Relaxed point defects in LiP3H2 (P6122)

Each is one defect in a periodic cell, named by the atoms that it adds and removes. Nearby atoms may have rearranged, and its site needn't be the most stable one. Unless it was free, the lattice is the bulk crystal's, which may come from another functional.

Li in place of one P atom (H36Li19P53, charge -2), loosely relaxed in r2SCAN:
108
Lattice="8.5249 4.9218 0 0 9.8437 0 0 0 22.6049" pbc="T T T"
P 0.793 9.962 0.067
H 1.214 3.678 0.183
H 4.099 8.586 0.215
H 6.825 13.61 0.289
P 2.323 3.715 1.074
P 5.228 8.598 1.082
P 7.945 13.576 1.165
Li 5.033 6.163 1.818
Li 7.849 11.13 1.872
Li 2.206 1.293 2.045
P 1.573 5.214 2.56
P 7.216 5.12 2.746
P 4.428 9.946 2.668
H 0.998 4.255 3.445
H 3.914 8.921 3.506
H 3.559 2.832 3.558
H 6.542 4.168 3.57
P 3.403 5.656 3.624
P 6.232 10.532 3.731
P 0.545 0.533 3.842
H 0.316 7.567 3.971
H 6.492 7.731 4.022
P 3.735 3.752 4.632
P 0.872 8.504 4.887
P 6.824 8.794 4.914
Li 2.964 7.189 5.649
Li 5.612 12.234 5.576
Li 0.697 2.007 5.994
P 5.027 8.628 6.238
P 7.728 13.355 6.386
Li 2.474 4.087 6.713
H 5.556 7.648 7.119
H 1.98 2.466 7.177
H 8.338 12.374 7.216
P 5.195 10.422 7.442
P 7.994 5.32 7.541
H 4.424 4.139 7.815
P 2.417 6.238 7.847
H 7.598 9.049 7.837
H 1.914 8.845 8.051
Li 3.011 11.58 8.501
P 4.057 5.205 8.719
P 6.939 10.002 8.66
P 1.218 9.869 8.768
Li 6.328 6.043 9.393
Li 0.63 6.129 9.494
P 3.164 3.705 10.151
P 6.144 8.572 10.178
P 0.405 8.519 10.312
H 4.276 3.507 11.021
H 7.294 8.573 11.019
H 1.525 8.486 11.189
P 4.822 9.912 11.305
P 1.862 4.894 11.404
P 7.604 4.948 11.403
H 4.351 6.193 11.486
H 1.612 1.243 11.574
H 7.352 11.141 11.611
P 3.27 6.223 12.409
P 6.2 11.108 12.446
P 0.502 1.273 12.459
Li 3.551 8.681 13.113
Li 0.684 3.684 13.232
Li 6.347 3.71 13.198
P 4.156 4.838 13.923
P 1.328 9.706 13.984
P 7.022 9.692 13.976
H 4.734 5.803 14.795
H 7.59 10.637 14.877
H 1.904 10.656 14.872
P 2.394 4.286 15.085
P 5.213 9.168 15.076
P 8.06 14.093 15.11
H 2.548 7.082 15.331
H 5.389 11.964 15.307
H 8.234 7.05 15.354
P 1.99 6.108 16.202
P 7.672 6.077 16.225
P 4.818 10.999 16.181
Li 2.793 2.547 16.923
Li 5.635 7.466 16.935
Li 8.478 12.389 16.969
P 0.794 1.141 17.735
P 3.638 6.07 17.706
P 6.457 10.985 17.7
H 0.269 2.125 18.617
H 3.119 7.035 18.613
H 5.916 11.959 18.584
P 3.199 4.24 18.798
P 6.04 9.164 18.815
P 0.366 9.169 18.86
H 0.87 5.783 19.059
H 6.553 5.785 19.115
H 3.694 10.682 19.088
P 1.441 4.824 19.941
P 7.123 4.822 19.994
P 4.276 9.725 19.965
Li 4.899 3.743 20.681
Li 7.757 8.693 20.708
Li 2.047 8.711 20.79
P 2.292 6.238 21.446
P 7.95 6.254 21.502
P 5.111 11.162 21.463
H 1.182 6.228 22.334
H 6.802 6.283 22.342
H 3.996 11.153 22.343
P 3.685 4.972 22.53
P 6.532 9.946 22.565

Li in place of one P atom (H36Li19P53, charge +1, atomic moments summing to 0.3 μB), loosely relaxed in r2SCAN:
108
Lattice="8.5249 4.9218 0 0 9.8437 0 0 0 22.6049" pbc="T T T"
H 7.639 6.282 0.006
P 6.181 9.868 0.003
H 0.972 3.606 0.26
H 3.588 8.875 0.349
H 6.004 3.837 0.473
P 2.146 3.562 1.057
P 7.279 13.54 1.092
P 4.736 8.74 1.189
Li 2.003 10.641 1.293
Li 4.694 6.255 1.784
Li 7.572 11.043 1.793
P 1.36 5.035 2.616
P 6.929 5.216 2.679
P 4.128 10.206 2.846
Li 2.284 2.445 3.388
P 0.441 0.724 3.476
H 0.788 4.082 3.521
H 6.527 4.309 3.691
P 3.135 5.707 3.672
H 3.577 9.199 3.684
H 0.288 7.784 3.796
P 6.078 10.569 3.754
H 5.865 7.756 3.937
H 3.972 2.918 4.095
P 0.89 8.775 4.622
P 6.462 8.702 4.818
P 3.908 4.114 4.925
Li 0.034 2.386 5.558
Li 2.82 7.332 5.641
Li 5.834 12.191 5.702
P 7.85 13.643 6.228
P 2.181 3.703 6.254
P 4.866 8.697 6.383
H 8.509 12.65 7.003
H 2.806 2.727 7.076
H 5.45 7.704 7.214
P 8.203 5.586 7.409
P 2.439 5.522 7.457
P 5.324 10.504 7.508
H 4.827 4.082 7.74
H 2.038 9.003 7.73
H 7.651 8.948 7.754
P 4.227 5.043 8.602
P 7.1 9.926 8.626
P 1.441 9.973 8.581
Li 6.489 6.068 9.345
Li 0.776 6.071 9.373
Li 3.641 11.015 9.395
P 3.44 3.614 10.127
P 0.623 8.542 10.093
P 6.272 8.512 10.145
H 1.766 8.534 10.94
H 4.58 3.635 10.977
H 7.402 8.512 11.008
P 7.773 4.854 11.247
P 2.064 4.865 11.258
P 4.899 9.778 11.261
H 1.731 1.235 11.547
H 4.542 6.172 11.52
H 7.384 11.084 11.507
P 0.583 1.225 12.387
P 3.408 6.156 12.379
P 6.254 11.07 12.371
Li 0.753 3.677 13.116
Li 3.585 8.598 13.12
Li 6.456 13.526 13.138
P 4.229 4.755 13.913
P 1.388 9.679 13.942
P 7.074 9.665 13.898
H 4.779 5.733 14.787
H 7.622 10.637 14.779
H 1.962 10.662 14.796
P 2.425 4.202 15.008
P 5.275 9.103 14.988
P 8.121 14.077 15.068
H 5.347 11.913 15.182
H 2.572 7 15.311
H 8.327 7.014 15.424
P 1.977 6.006 16.136
P 4.801 10.937 16.058
P 7.703 6.028 16.238
Li 2.776 2.442 16.863
Li 5.619 7.394 16.881
Li 8.46 12.303 16.882
P 6.414 10.993 17.596
P 3.596 5.962 17.681
P 0.791 1.027 17.79
H 5.832 11.96 18.461
H 3.044 6.938 18.563
H 0.268 1.987 18.697
P 5.977 9.175 18.721
P 3.168 4.134 18.782
P 0.357 9.018 18.873
H 0.754 5.568 19.043
H 3.599 10.691 18.955
P 4.202 9.735 19.818
P 1.351 4.605 19.904
H 7.187 6.01 20.048
Li 2.314 8.257 20.256
P 7.38 4.637 20.357
Li 4.899 3.766 20.645
Li 7.471 8.821 20.68
P 2.124 6.061 21.416
P 4.958 11.154 21.362
H 3.744 11.212 22.122
P 8.387 5.091 22.335
H 0.985 6.113 22.267
P 3.51 4.856 22.564

Li in place of one P atom (H36Li19P53, charge -1, atomic moments summing to 0.5 μB), loosely relaxed in r2SCAN:
108
Lattice="8.5249 4.9218 0 0 9.8437 0 0 0 22.6049" pbc="T T T"
P 3.711 4.938 0.022
P 6.549 9.862 0.031
H 1.223 3.651 0.097
P 0.78 9.899 0.095
H 4.106 8.494 0.267
H 6.788 13.589 0.388
P 2.312 3.584 1.008
P 5.232 8.509 1.137
P 7.929 13.569 1.234
Li 7.771 11.09 1.915
Li 4.858 6.064 2.028
Li 2.226 11.059 1.979
P 1.358 4.911 2.542
P 4.404 9.866 2.699
P 7.216 5.163 2.789
H 0.818 3.815 3.274
H 3.877 8.853 3.545
H 6.663 4.201 3.674
P 3.038 5.433 3.791
P 6.192 10.472 3.786
P 0.549 0.668 3.852
H 2.959 2.67 3.903
P 4.103 3.531 3.943
H 0.331 7.701 3.962
H 6.376 7.657 4.09
P 0.852 8.636 4.898
P 6.753 8.718 4.963
Li 2.914 7.312 5.608
Li 5.58 12.153 5.591
Li 0.437 2.229 5.946
Li 2.763 4.253 6.105
P 4.992 8.623 6.326
P 7.657 13.464 6.343
H 2.02 2.758 6.751
H 5.502 7.67 7.247
H 8.236 12.487 7.198
P 7.913 5.425 7.518
P 5.154 10.449 7.482
H 4.471 4.238 7.659
P 2.364 6.199 7.734
H 7.581 9.11 7.845
H 1.829 8.969 7.88
Li 2.893 1.92 8.207
P 3.99 5.198 8.62
P 1.189 9.972 8.663
P 6.919 10.046 8.689
Li 6.298 6.108 9.434
Li 0.598 6.219 9.509
P 3.144 3.709 10.072
P 6.151 8.616 10.215
P 0.462 8.617 10.258
H 4.302 3.514 10.874
H 7.324 8.587 11.022
H 1.616 8.642 11.087
P 1.898 4.936 11.346
P 7.641 4.98 11.386
P 4.852 9.944 11.366
H 4.409 6.207 11.479
H 1.637 1.29 11.57
H 7.409 11.107 11.666
P 3.322 6.216 12.394
P 0.53 1.31 12.459
P 6.264 11.106 12.509
Li 0.715 3.717 13.233
Li 6.416 3.716 13.224
Li 3.59 8.683 13.171
P 4.194 4.826 13.912
P 1.361 9.732 13.973
P 7.054 9.676 14.036
H 4.766 5.814 14.76
H 1.942 10.695 14.843
H 7.634 10.609 14.941
P 2.437 4.274 15.076
P 5.241 9.156 15.127
P 8.11 14.11 15.114
H 2.587 7.073 15.347
H 8.27 7.063 15.382
H 5.436 11.953 15.359
P 2.029 6.09 16.209
P 7.71 6.082 16.246
P 4.857 10.993 16.233
Li 2.829 2.547 16.956
Li 5.676 7.458 16.992
Li 8.514 12.386 16.985
P 3.668 6.067 17.727
P 0.83 1.142 17.759
P 6.495 10.972 17.753
H 0.292 2.12 18.64
H 3.13 7.043 18.609
H 5.961 11.954 18.632
P 3.236 4.246 18.838
P 0.404 9.167 18.879
P 6.077 9.153 18.872
H 0.92 5.815 19.148
H 6.579 5.762 19.135
H 3.74 10.69 19.157
P 1.486 4.825 19.996
P 7.149 4.795 20.009
P 4.307 9.712 20.018
Li 4.942 3.716 20.737
Li 7.8 8.668 20.745
Li 2.075 8.682 20.817
P 2.336 6.216 21.529
P 7.96 6.222 21.528
P 5.151 11.114 21.541
H 1.213 6.195 22.401
H 6.806 6.251 22.359
H 4.033 11.123 22.419

Li in place of one H atom (H35Li19P54, charge +2), loosely relaxed in r2SCAN:
108
Lattice="8.5249 4.9218 0 0 9.8437 0 0 0 22.6049" pbc="T T T"
H 1.251 3.489 0.088
P 3.64 4.986 0.077
H 4.001 8.567 0.132
H 6.825 13.418 0.222
P 2.333 3.524 1.009
P 5.121 8.587 1.007
P 7.964 13.446 1.074
Li 5.193 6.203 1.604
Li 2.077 10.93 1.808
Li 7.665 11.028 1.88
P 1.207 4.692 2.534
P 7.129 4.981 2.616
P 4.229 9.867 2.602
H 0.663 3.59 3.256
H 3.68 8.839 3.416
H 6.531 4.031 3.49
P 0.399 0.586 3.732
P 6 10.378 3.768
P 2.801 5.188 3.984
H 2.725 2.369 4.101
H 0.138 7.646 4.092
H 5.744 7.584 4.069
P 3.527 3.282 4.838
P 0.738 8.637 4.917
P 6.362 8.559 4.898
Li 8.472 7.291 5.483
Li 5.736 12.052 5.661
P 1.824 4.303 5.797
Li 2.647 7.373 6.016
P 7.615 13.711 6.418
P 4.808 8.611 6.503
H 5.399 7.658 7.377
H 8.117 12.777 7.37
P 8.111 5.719 7.488
P 2.268 5.298 7.646
P 5.26 10.465 7.56
H 4.634 3.763 7.672
H 7.643 8.996 7.747
H 2.085 9.29 7.708
Li 1.547 2.873 8.509
P 4.273 4.853 8.511
P 7.073 9.949 8.646
P 1.355 10.112 8.613
Li 6.429 6.074 9.445
Li 0.656 6.191 9.56
Li 3.738 10.91 9.567
P 3.402 3.637 10.173
P 6.334 8.53 10.206
P 0.671 8.658 10.163
H 1.856 8.69 10.948
H 4.547 3.43 10.994
H 7.516 8.515 10.999
P 2.15 4.986 11.303
P 7.827 4.953 11.314
P 5.02 9.789 11.384
H 1.778 1.335 11.526
H 4.666 6.215 11.51
H 7.504 11.09 11.547
P 0.668 1.328 12.419
P 3.56 6.233 12.406
P 6.395 11.115 12.439
Li 0.852 3.762 13.245
Li 6.551 13.567 13.221
Li 3.696 8.652 13.278
P 4.344 4.816 13.947
P 7.187 9.748 14.012
P 1.487 9.772 13.952
H 4.926 5.807 14.784
H 2.052 10.767 14.796
H 7.747 10.743 14.858
P 2.549 4.31 15.065
P 5.374 9.24 15.099
P 8.219 14.156 15.053
H 2.706 7.11 15.325
H 8.342 7.118 15.306
H 5.532 12.041 15.339
P 2.107 6.137 16.173
P 7.775 6.135 16.163
P 4.952 11.071 16.202
Li 0.053 7.492 16.929
Li 2.894 2.574 16.962
Li 5.73 7.487 16.959
P 0.858 1.192 17.705
P 3.704 6.114 17.736
P 6.568 11.03 17.738
H 0.301 2.171 18.573
H 3.136 7.1 18.588
H 6.028 12.01 18.614
P 3.239 4.299 18.846
P 0.412 9.207 18.803
P 6.097 9.202 18.823
H 6.59 5.832 19.069
H 3.739 10.741 19.065
H 0.888 5.842 19.171
P 7.147 4.829 19.907
P 4.307 9.76 19.923
P 1.468 4.833 19.986
Li 4.943 3.791 20.694
Li 2.1 8.674 20.664
Li 7.764 8.683 20.692
P 2.26 6.235 21.539
P 7.945 6.208 21.467
P 5.091 11.186 21.453
H 6.808 6.207 22.325
H 3.963 11.164 22.32
H 1.122 6.223 22.394
P 0.777 9.835 22.58
P 6.472 9.926 22.577

Li in place of one H atom (H35Li19P54, charge +1, atomic moments summing to 0.5 μB), loosely relaxed in r2SCAN:
108
Lattice="8.5249 4.9218 0 0 9.8437 0 0 0 22.6049" pbc="T T T"
P 0.763 9.85 0
H 1.183 3.575 0.153
H 3.988 8.535 0.189
H 6.807 13.453 0.221
P 2.287 3.602 1.049
P 5.107 8.554 1.066
P 7.935 13.459 1.086
Li 4.997 6.129 1.788
Li 2.07 11.003 1.857
Li 7.722 11.021 1.881
P 1.427 4.994 2.556
P 7.115 4.999 2.633
P 4.248 9.904 2.625
H 0.892 4.041 3.465
H 6.544 4.023 3.496
H 3.69 8.9 3.463
P 3.248 5.531 3.649
P 0.394 0.594 3.747
P 6.033 10.421 3.762
H 0.145 7.649 4.041
H 5.842 7.62 4.012
H 2.983 2.742 4.074
P 3.606 3.747 4.864
P 0.76 8.617 4.88
P 6.428 8.59 4.871
Li 8.513 7.276 5.548
Li 2.766 7.195 5.604
Li 5.638 12.141 5.622
P 1.849 4.105 6.146
P 4.814 8.602 6.417
P 7.652 13.613 6.402
H 5.373 7.636 7.298
H 8.189 12.673 7.325
P 8.092 5.616 7.496
P 5.259 10.438 7.515
P 2.383 5.51 7.634
H 7.645 8.974 7.746
H 2.05 9.155 7.702
H 4.683 3.865 7.801
Li 1.701 2.731 8.298
P 7.065 9.937 8.624
P 1.365 10.027 8.592
P 4.254 4.909 8.663
Li 6.447 6.049 9.456
Li 0.692 6.162 9.485
Li 3.732 10.848 9.508
P 3.239 3.621 10.171
P 6.333 8.514 10.187
P 0.687 8.61 10.177
H 4.33 3.257 11.016
H 7.506 8.529 10.994
H 1.865 8.665 10.971
P 7.828 4.91 11.318
P 2.026 4.957 11.354
P 4.987 9.752 11.365
H 4.561 6.153 11.492
H 7.447 11.102 11.539
H 1.767 1.323 11.56
P 0.647 1.29 12.439
P 3.48 6.189 12.415
P 6.332 11.106 12.422
Li 6.517 13.559 13.205
Li 0.797 3.724 13.265
Li 3.675 8.617 13.26
P 4.296 4.785 13.95
P 1.469 9.738 13.97
P 7.149 9.751 13.996
H 4.873 5.777 14.79
H 2.033 10.723 14.826
H 7.699 10.755 14.839
P 2.508 4.281 15.083
P 5.349 9.227 15.099
P 8.188 14.131 15.066
H 2.663 7.082 15.316
H 8.333 7.092 15.308
H 5.502 12.025 15.344
P 2.084 6.114 16.183
P 7.763 6.117 16.172
P 4.927 11.054 16.209
Li 2.877 2.557 16.968
Li 0.038 7.481 16.951
Li 5.723 7.483 16.965
P 0.848 1.178 17.714
P 3.7 6.092 17.724
P 6.546 11.018 17.742
H 0.291 2.157 18.581
H 3.145 7.075 18.587
H 6.006 12.001 18.615
P 3.247 4.273 18.83
P 0.41 9.197 18.817
P 6.086 9.194 18.836
H 0.893 5.799 19.089
H 6.579 5.802 19.071
H 3.736 10.728 19.084
P 1.459 4.815 19.943
P 7.142 4.815 19.924
P 4.294 9.743 19.944
Li 4.949 3.743 20.693
Li 2.084 8.672 20.71
Li 7.767 8.673 20.719
P 2.259 6.213 21.487
P 7.936 6.208 21.475
P 5.094 11.147 21.484
H 1.129 6.196 22.349
H 6.79 6.208 22.318
H 3.958 11.14 22.339
P 3.644 4.942 22.59
P 6.46 9.877 22.602

P in place of one Li atom (H36Li17P55, charge +2), relaxed in r2SCAN:
108
Lattice="8.5249 4.9218 0 0 9.8437 0 0 0 22.6049" pbc="T T T"
P 6.474 9.784 0.004
P 0.782 9.795 0.054
H 3.975 8.485 0.247
H 6.824 13.38 0.227
H 1.108 3.513 0.314
P 5.16 8.384 1.024
P 2.271 3.557 1.131
P 7.952 13.38 1.09
Li 4.831 5.977 1.772
Li 7.859 10.881 1.795
Li 2.263 10.964 1.801
P 6.942 4.84 2.628
P 1.495 4.972 2.669
P 4.505 9.627 2.746
H 6.496 3.847 3.541
H 3.841 8.649 3.544
H 0.912 4.039 3.572
P 0.261 0.507 3.687
P 3.305 5.469 3.773
H 0.304 7.641 3.92
P 6.352 9.977 3.85
H 5.777 7.108 4.122
H 2.786 2.752 4.306
P 6.464 8.054 4.918
P 0.798 8.556 4.889
P 3.472 3.725 5.091
P 8.424 6.861 5.385
Li 2.991 7.233 5.601
Li 5.519 11.867 5.583
P 7.563 13.473 6.241
P 1.784 4.256 6.467
P 5.045 8.391 6.64
P 7.86 5.611 7.17
H 8.163 12.772 7.326
H 1.925 3.159 7.368
H 1.868 9.344 7.364
H 5.569 7.422 7.531
P 2.581 5.888 7.64
P 5.438 10.274 7.556
H 4.742 4.09 7.791
H 7.841 8.9 7.998
P 1.289 10.316 8.227
P 4.288 5.074 8.715
P 7.219 9.913 8.783
Li 3.71 11.128 9.427
Li 0.853 6.298 9.473
Li 6.268 6.245 9.675
P 0.625 8.872 9.855
P 3.368 3.715 10.227
P 6.312 8.634 10.356
H 1.898 8.956 10.487
H 4.494 3.681 11.094
P 7.872 5.053 11.201
P 2.036 5.035 11.333
H 7.414 8.625 11.251
P 4.943 9.99 11.346
H 1.803 1.455 11.505
H 4.534 6.324 11.52
H 7.45 11.231 11.578
P 0.671 1.423 12.365
P 3.429 6.311 12.42
P 6.329 11.258 12.454
Li 0.784 3.847 13.24
Li 6.49 3.858 13.156
Li 3.646 8.751 13.217
P 4.272 4.909 13.943
P 1.452 9.847 13.905
P 7.11 9.838 13.994
H 4.84 5.899 14.79
H 1.999 10.844 14.759
H 7.673 10.817 14.856
P 8.17 14.226 14.997
P 2.487 4.358 15.059
P 5.314 9.276 15.078
H 2.636 7.16 15.336
H 8.322 7.18 15.343
H 5.445 12.075 15.355
P 2.051 6.176 16.18
P 7.734 6.175 16.16
P 4.869 11.089 16.203
Li 2.818 2.6 16.924
Li 5.672 7.512 16.928
Li 8.497 12.449 16.89
P 0.809 1.204 17.721
P 3.658 6.131 17.728
P 6.488 11.049 17.738
H 0.24 2.171 18.594
H 3.103 7.098 18.611
H 5.942 12.02 18.622
P 3.213 4.29 18.801
P 0.369 9.207 18.804
P 6.046 9.21 18.82
H 0.866 5.824 19.107
H 6.54 5.813 19.186
H 3.699 10.746 19.16
P 1.423 4.801 19.923
P 7.136 4.792 19.977
P 4.271 9.722 19.964
Li 4.899 3.68 20.645
Li 7.76 8.627 20.645
Li 2.064 8.599 20.659
P 2.227 6.149 21.508
P 7.956 6.175 21.531
P 5.088 11.08 21.539
H 1.107 6.125 22.387
H 6.827 6.185 22.397
H 3.973 11.061 22.425
P 3.594 4.823 22.573

P in place of one Li atom (H36Li17P55, charge -2), relaxed in r2SCAN:
108
Lattice="8.5249 4.9218 0 0 9.8437 0 0 0 22.6049" pbc="T T T"
P 3.576 5.04 0
P 0.735 10.003 0.029
H 1.129 3.691 0.171
H 3.966 8.567 0.21
H 6.826 13.526 0.162
P 2.216 3.719 1.088
P 5.059 8.659 1.114
P 7.93 13.522 1.057
Li 7.666 11.123 1.884
Li 1.922 1.319 2.016
Li 4.897 6.203 1.961
P 1.375 5.085 2.641
P 4.126 10.084 2.583
P 7.028 4.951 2.662
H 6.506 3.883 3.427
H 0.834 4.084 3.492
H 3.735 9.073 3.501
P 5.82 10.97 3.614
P 3.212 5.583 3.713
H 6.408 8.291 3.746
P 0.267 0.51 3.893
H 0.134 7.581 3.983
H 2.927 2.81 4.118
P 6.716 9.292 4.708
P 0.787 8.431 4.918
P 3.501 3.812 4.952
P 7.532 6.416 5.438
Li 3.027 7.372 5.603
Li 5.628 12.432 5.767
P 5.068 8.862 6.158
P 1.8 4.118 6.343
P 7.821 13.472 6.584
H 5.716 7.848 6.917
H 2.039 2.991 7.186
P 8.409 5.621 7.224
H 0.086 7.662 7.381
P 2.628 5.746 7.522
P 5.312 10.562 7.501
H 7.696 9.113 7.581
H 4.846 4.009 7.737
P 7.207 10.081 8.501
P 4.369 5.018 8.616
H 2.387 8.106 8.971
Li 6.701 6.163 9.14
Li 0.939 6.25 9.338
Li 3.595 10.905 9.419
P 3.469 3.596 10.098
P 6.478 8.675 10.072
P 2.344 8.873 10.168
P 0.334 8.304 10.708
H 7.666 8.617 10.856
H 4.578 3.555 10.985
P 2.082 4.84 11.227
P 7.613 5.082 11.305
P 5.275 10.028 11.302
H 1.651 1.239 11.503
H 4.53 6.21 11.509
H 7.903 10.924 11.918
H 0.601 7.806 12.017
P 3.383 6.181 12.344
P 0.543 1.324 12.405
Li 3.503 8.73 12.573
P 6.669 11.08 12.586
Li 0.774 3.719 13.11
Li 6.487 3.748 13.159
P 4.221 4.778 13.88
P 1.399 9.741 13.91
P 7.088 9.541 14.142
H 4.809 5.743 14.746
H 1.965 10.725 14.764
P 2.424 4.278 15.022
P 5.127 9.177 15.021
H 7.675 10.372 15.137
P 8.155 14.101 15.064
H 2.625 7.081 15.288
H 8.273 7.061 15.316
H 5.448 11.974 15.288
P 2.025 6.107 16.131
P 4.833 11.017 16.142
P 7.697 6.081 16.167
Li 2.796 2.549 16.882
Li 5.615 7.483 16.879
Li 8.495 12.377 16.91
P 0.787 1.141 17.71
P 3.632 6.061 17.686
P 6.452 10.991 17.689
H 0.261 2.126 18.591
H 3.107 7.046 18.568
H 5.917 11.975 18.564
P 3.159 4.25 18.802
P 0.32 9.171 18.829
P 6.012 9.175 18.808
H 0.823 5.805 19.048
H 6.506 5.802 19.075
H 3.666 10.711 19.054
P 1.389 4.84 19.926
P 7.071 4.831 19.948
P 4.236 9.749 19.933
Li 4.833 3.796 20.721
Li 2.003 8.744 20.748
Li 7.69 8.709 20.706
P 2.198 6.266 21.448
P 5.051 11.175 21.448
P 7.864 6.271 21.472
H 1.053 6.265 22.294
H 6.719 6.252 22.316
H 3.921 11.176 22.311
P 6.422 9.913 22.579

P in place of one Li atom (H36Li17P55, charge +1, atomic moments summing to 0.5 μB), loosely relaxed in r2SCAN:
108
Lattice="8.5249 4.9218 0 0 9.8437 0 0 0 22.6049" pbc="T T T"
P 3.588 4.888 0.021
P 0.737 9.827 0.067
H 4.022 8.446 0.2
H 1.104 3.582 0.259
H 6.768 13.438 0.281
P 2.23 3.596 1.127
P 5.154 8.472 1.059
P 7.915 13.404 1.116
Li 4.873 6.04 1.88
Li 7.732 10.947 1.854
Li 2.133 10.997 1.863
P 4.294 9.807 2.631
P 7.018 4.838 2.729
P 1.424 4.993 2.668
H 6.493 3.798 3.543
H 3.755 8.796 3.476
H 0.855 4.043 3.561
P 0.39 0.266 3.822
P 3.25 5.471 3.768
P 6.034 10.457 3.756
H 0.209 7.343 4.03
H 6.03 7.643 4.033
H 2.796 2.745 4.281
P 0.803 8.256 4.941
P 6.586 8.646 4.869
P 3.443 3.738 5.069
P 0.179 1.672 5.467
Li 3.057 7.232 5.612
Li 5.453 12.09 5.646
P 7.628 13.321 6.349
P 1.784 4.168 6.505
P 5.024 8.621 6.452
P 8.082 5.449 7.234
H 5.609 7.651 7.312
H 2.062 3.105 7.413
H 8.173 12.542 7.405
P 2.569 5.86 7.624
H 1.994 9.015 7.562
P 5.344 10.44 7.563
H 4.744 4.071 7.793
H 7.746 9.048 7.861
P 1.433 10.044 8.369
P 4.299 5.083 8.688
P 7.145 10.018 8.713
Li 6.414 6.255 9.407
Li 3.658 11.122 9.401
Li 0.843 6.218 9.465
P 0.67 8.717 10.02
P 3.407 3.717 10.215
P 6.294 8.641 10.246
H 1.87 8.811 10.776
H 4.532 3.684 11.083
H 7.409 8.63 11.128
P 7.842 5.048 11.165
P 2.057 4.995 11.339
P 4.925 9.942 11.322
H 1.784 1.449 11.512
H 4.534 6.306 11.529
H 7.415 11.208 11.561
P 0.635 1.4 12.349
P 3.428 6.293 12.424
P 6.292 11.224 12.433
Li 6.492 3.854 13.109
Li 0.78 3.823 13.221
Li 3.643 8.735 13.199
P 4.273 4.89 13.945
P 1.436 9.833 13.889
P 7.096 9.815 13.969
H 1.986 10.829 14.741
H 4.839 5.872 14.803
H 7.66 10.792 14.834
P 8.166 14.205 14.993
P 2.487 4.342 15.063
P 5.306 9.26 15.071
H 8.314 7.155 15.342
H 2.642 7.139 15.352
H 5.457 12.056 15.35
P 2.055 6.154 16.194
P 7.732 6.151 16.163
P 4.88 11.073 16.201
Li 2.828 2.586 16.931
Li 5.671 7.497 16.923
Li 8.507 12.439 16.897
P 0.812 1.18 17.717
P 3.666 6.104 17.739
P 6.503 11.021 17.732
H 0.255 2.158 18.586
H 3.117 7.073 18.623
H 5.968 11.993 18.622
P 3.217 4.269 18.82
P 0.368 9.196 18.819
P 6.057 9.184 18.812
H 0.865 5.794 19.106
H 6.537 5.794 19.147
H 3.706 10.714 19.117
P 1.432 4.794 19.943
P 4.279 9.714 19.948
P 7.117 4.787 19.966
Li 4.884 3.709 20.702
Li 2.057 8.638 20.711
Li 7.757 8.622 20.669
P 2.231 6.176 21.507
P 7.913 6.179 21.525
P 5.096 11.096 21.502
H 1.093 6.166 22.36
H 6.768 6.182 22.369
H 3.982 11.073 22.386
P 6.482 9.804 22.581

P in place of one H atom (H35Li18P55, charge +2), loosely relaxed in r2SCAN:
108
Lattice="8.5249 4.9218 0 0 9.8437 0 0 0 22.6049" pbc="T T T"
P 0.684 9.873 0.001
H 1.071 3.685 0.201
H 3.884 8.602 0.21
H 6.711 13.526 0.288
P 2.202 3.665 1.062
P 5.015 8.591 1.071
P 7.866 13.489 1.116
Li 2.049 1.219 1.803
Li 4.938 6.141 1.844
Li 7.698 11.027 1.872
P 1.421 5.062 2.611
P 4.201 9.954 2.649
P 7.104 5.023 2.704
H 0.867 4.092 3.494
H 3.646 8.96 3.499
H 6.572 4.059 3.603
P 0.422 0.649 3.724
P 3.242 5.564 3.711
P 6.008 10.467 3.749
H 3.151 2.738 3.843
H 5.765 7.661 4.03
H 0.137 7.745 4.234
P 3.679 3.696 4.75
P 6.387 8.64 4.851
P 0.901 8.723 4.927
Li 0.053 2.629 5.194
Li 5.74 12.217 5.622
Li 2.896 7.196 5.657
P 2.032 3.654 6.229
P 4.88 8.677 6.498
P 7.943 13.939 6.543
P 2.21 1.533 6.68
H 5.513 7.728 7.346
H 8.384 12.914 7.43
P 2.54 5.355 7.506
P 5.445 10.524 7.527
H 7.727 8.886 7.74
P 0.364 0.873 7.769
H 4.786 3.671 7.83
H 2.226 8.66 8.166
P 4.314 4.766 8.605
P 7.225 9.889 8.612
P 1.77 9.654 9.076
Li 0.881 5.99 9.407
Li 6.466 6.124 9.385
Li 3.807 11.055 9.42
P 6.383 8.54 10.176
P 3.54 3.577 10.334
P 0.484 8.378 10.37
H 7.526 8.506 11.02
H 4.69 3.683 11.162
P 2.164 4.91 11.346
P 7.653 4.879 11.28
P 5.025 9.811 11.302
H 1.592 1.308 11.438
H 1.471 8.258 11.387
H 4.65 6.213 11.634
H 7.502 11.131 11.573
P 0.497 1.288 12.349
P 6.363 11.116 12.423
P 3.501 6.213 12.471
Li 0.797 3.727 13.213
Li 6.414 3.711 13.234
Li 3.629 8.698 13.187
P 1.382 9.783 13.888
P 4.263 4.819 14.034
P 7.135 9.741 13.989
H 1.936 10.812 14.697
H 7.687 10.731 14.848
H 4.838 5.79 14.899
P 8.134 14.163 15.037
P 2.443 4.304 15.107
P 5.297 9.243 15.054
H 2.592 7.109 15.32
H 8.252 7.127 15.251
H 5.444 12.05 15.281
P 7.682 6.152 16.114
P 4.865 11.076 16.14
P 2.006 6.148 16.188
Li 5.642 7.525 16.931
Li 8.497 12.451 16.924
Li 2.839 2.585 16.962
P 0.748 1.26 17.685
P 3.609 6.157 17.74
P 6.457 11.08 17.706
H 0.149 2.23 18.535
H 3.047 7.141 18.598
H 5.878 12.052 18.566
P 0.328 9.282 18.798
P 6.005 9.255 18.805
P 3.178 4.341 18.861
H 0.806 5.846 19.097
H 6.508 5.9 19.074
H 3.67 10.812 19.055
P 7.064 4.891 19.905
P 4.213 9.809 19.903
P 1.371 4.874 19.968
Li 4.897 3.775 20.706
Li 2.009 8.723 20.698
Li 7.674 8.697 20.692
P 7.843 6.241 21.511
P 2.18 6.278 21.485
P 5 11.179 21.485
H 6.694 6.205 22.348
H 3.858 11.15 22.33
H 1.067 6.272 22.371
P 3.561 4.981 22.582
P 6.369 9.899 22.588
